Relaxed structures from a DFT study of these cases:
- perovskite SrTiO3 with 6 La for Sr and 6 Al for Ti in 8 formula units; one quasi-random cell, stress-free
- perovskite LaAlO3; stress-free

They can include metastable forms, forms that only their symmetry keeps from distorting, and reference structures, such as a clean host or a free molecule. Many lattices were held, and may come from another functional. Learned potentials proposed many of the starting structures, and made any amorphous part.

A crystal, started in the perovskite structure (Al3La3SrTiO12), loosely relaxed in PBEsol with the lattice free:
{"group": "Pm", "cell": {"a": 7.623, "b": 7.601, "c": 7.626, "beta": 90.18}, "sites": [["Al", "2c", 0.2475, 0.2496, 0.2506], ["Al", "2c", 0.7488, 0.2495, 0.7519], ["Al", "2c", 0.7504, 0.25, 0.249], ["La", "1a", 0.5039, 0, 0.4956], ["La", "1a", 0.5051, 0, 0.0074], ["La", "1a", 0.9922, 0, 0.4944], ["La", "1b", 0.5087, 0.5, 0.4906], ["La", "1b", 0.5088, 0.5, 0.0073], ["La", "1b", 0.992, 0.5, 0.4904], ["O", "1a", 0.22, 0, 0.778], ["O", "1a", 0.2691, 0, 0.2247], ["O", "1a", 0.7327, 0, 0.2662], ["O", "1a", 0.7759, 0, 0.731], ["O", "1b", 0.238, 0.5, 0.2849], ["O", "1b", 0.2822, 0.5, 0.7186], ["O", "1b", 0.7135, 0.5, 0.7608], ["O", "1b", 0.757, 0.5, 0.2431], ["O", "2c", 0.25, 0.2185, 0.4993], ["O", "2c", 0.2553, 0.2792, 0.0031], ["O", "2c", 0.4989, 0.2647, 0.2526], ["O", "2c", 0.5002, 0.2173, 0.7498], ["O", "2c", 0.7407, 0.2376, 0.0007], ["O", "2c", 0.7466, 0.2641, 0.5006], ["O", "2c", 0.9963, 0.2803, 0.7439], ["O", "2c", 0.9987, 0.237, 0.259], ["Sr", "1a", 0.9888, 0, 0.0108], ["Sr", "1b", 0.9915, 0.5, 0.0079], ["Ti", "2c", 0.2449, 0.2501, 0.7545]]}

A crystal, started in the perovskite structure (Al3La3SrTiO12), relaxed in PBEsol with the lattice free:
{"group": "Ama2", "cell": {"a": 7.599, "b": 10.813, "c": 10.751}, "sites": [["Al", "4a", 0, 0, 0.7474], ["Al", "8c", 0.0003, 0.2506, 0.4954], ["La", "4b", 0.25, 0.001, 0.5009], ["La", "4b", 0.25, 0.2393, 0.745], ["La", "4b", 0.25, 0.2594, 0.2484], ["O", "4b", 0.25, 0.2661, 0.5062], ["O", "4b", 0.25, 0.2743, 0.9859], ["O", "4b", 0.25, 0.4667, 0.7503], ["O", "4b", 0.25, 0.4899, 0.242], ["O", "8c", 0.0103, 0.1292, 0.8667], ["O", "8c", 0.0108, 0.1241, 0.6203], ["O", "8c", 0.0308, 0.1287, 0.1226], ["O", "8c", 0.0336, 0.1244, 0.3728], ["Sr", "4b", 0.25, 0.5, 0.4893], ["Ti", "4a", 0, 0, 0.2421]]}

A crystal, started in the perovskite structure (Al3La3SrTiO12), relaxed in r2SCAN+rVV10 with the lattice free:
{"group": "Ama2", "cell": {"a": 7.616, "b": 10.812, "c": 10.761}, "sites": [["Al", "4a", 0, 0, 0.7478], ["Al", "8c", 0.0004, 0.2509, 0.4953], ["La", "4b", 0.25, 0.0007, 0.501], ["La", "4b", 0.25, 0.24, 0.7455], ["La", "4b", 0.25, 0.2594, 0.248], ["O", "4b", 0.25, 0.2626, 0.5047], ["O", "4b", 0.25, 0.2705, 0.9875], ["O", "4b", 0.25, 0.4716, 0.7496], ["O", "4b", 0.25, 0.492, 0.2423], ["O", "8c", 0.0081, 0.1287, 0.867], ["O", "8c", 0.0084, 0.1241, 0.6205], ["O", "8c", 0.0258, 0.1288, 0.122], ["O", "8c", 0.0278, 0.1249, 0.3729], ["Sr", "4b", 0.25, 0.4999, 0.4894], ["Ti", "4a", 0, 0, 0.2418]]}

A crystal, started in the perovskite structure (Al3La3SrTiO12), relaxed in LDA with the lattice free:
{"group": "Ama2", "cell": {"a": 7.538, "b": 10.726, "c": 10.661}, "sites": [["Al", "4a", 0, 0, 0.7476], ["Al", "8c", 0.0002, 0.2508, 0.4954], ["La", "4b", 0.25, 0.0009, 0.5008], ["La", "4b", 0.25, 0.2396, 0.7452], ["La", "4b", 0.25, 0.2594, 0.2481], ["O", "4b", 0.25, 0.2653, 0.5061], ["O", "4b", 0.25, 0.2732, 0.986], ["O", "4b", 0.25, 0.4678, 0.7503], ["O", "4b", 0.25, 0.491, 0.2422], ["O", "8c", 0.0094, 0.1289, 0.8669], ["O", "8c", 0.0096, 0.1241, 0.6204], ["O", "8c", 0.0299, 0.1287, 0.1223], ["O", "8c", 0.0321, 0.1246, 0.3728], ["Sr", "4b", 0.25, 0.4999, 0.4892], ["Ti", "4a", 0, 0, 0.242]]}
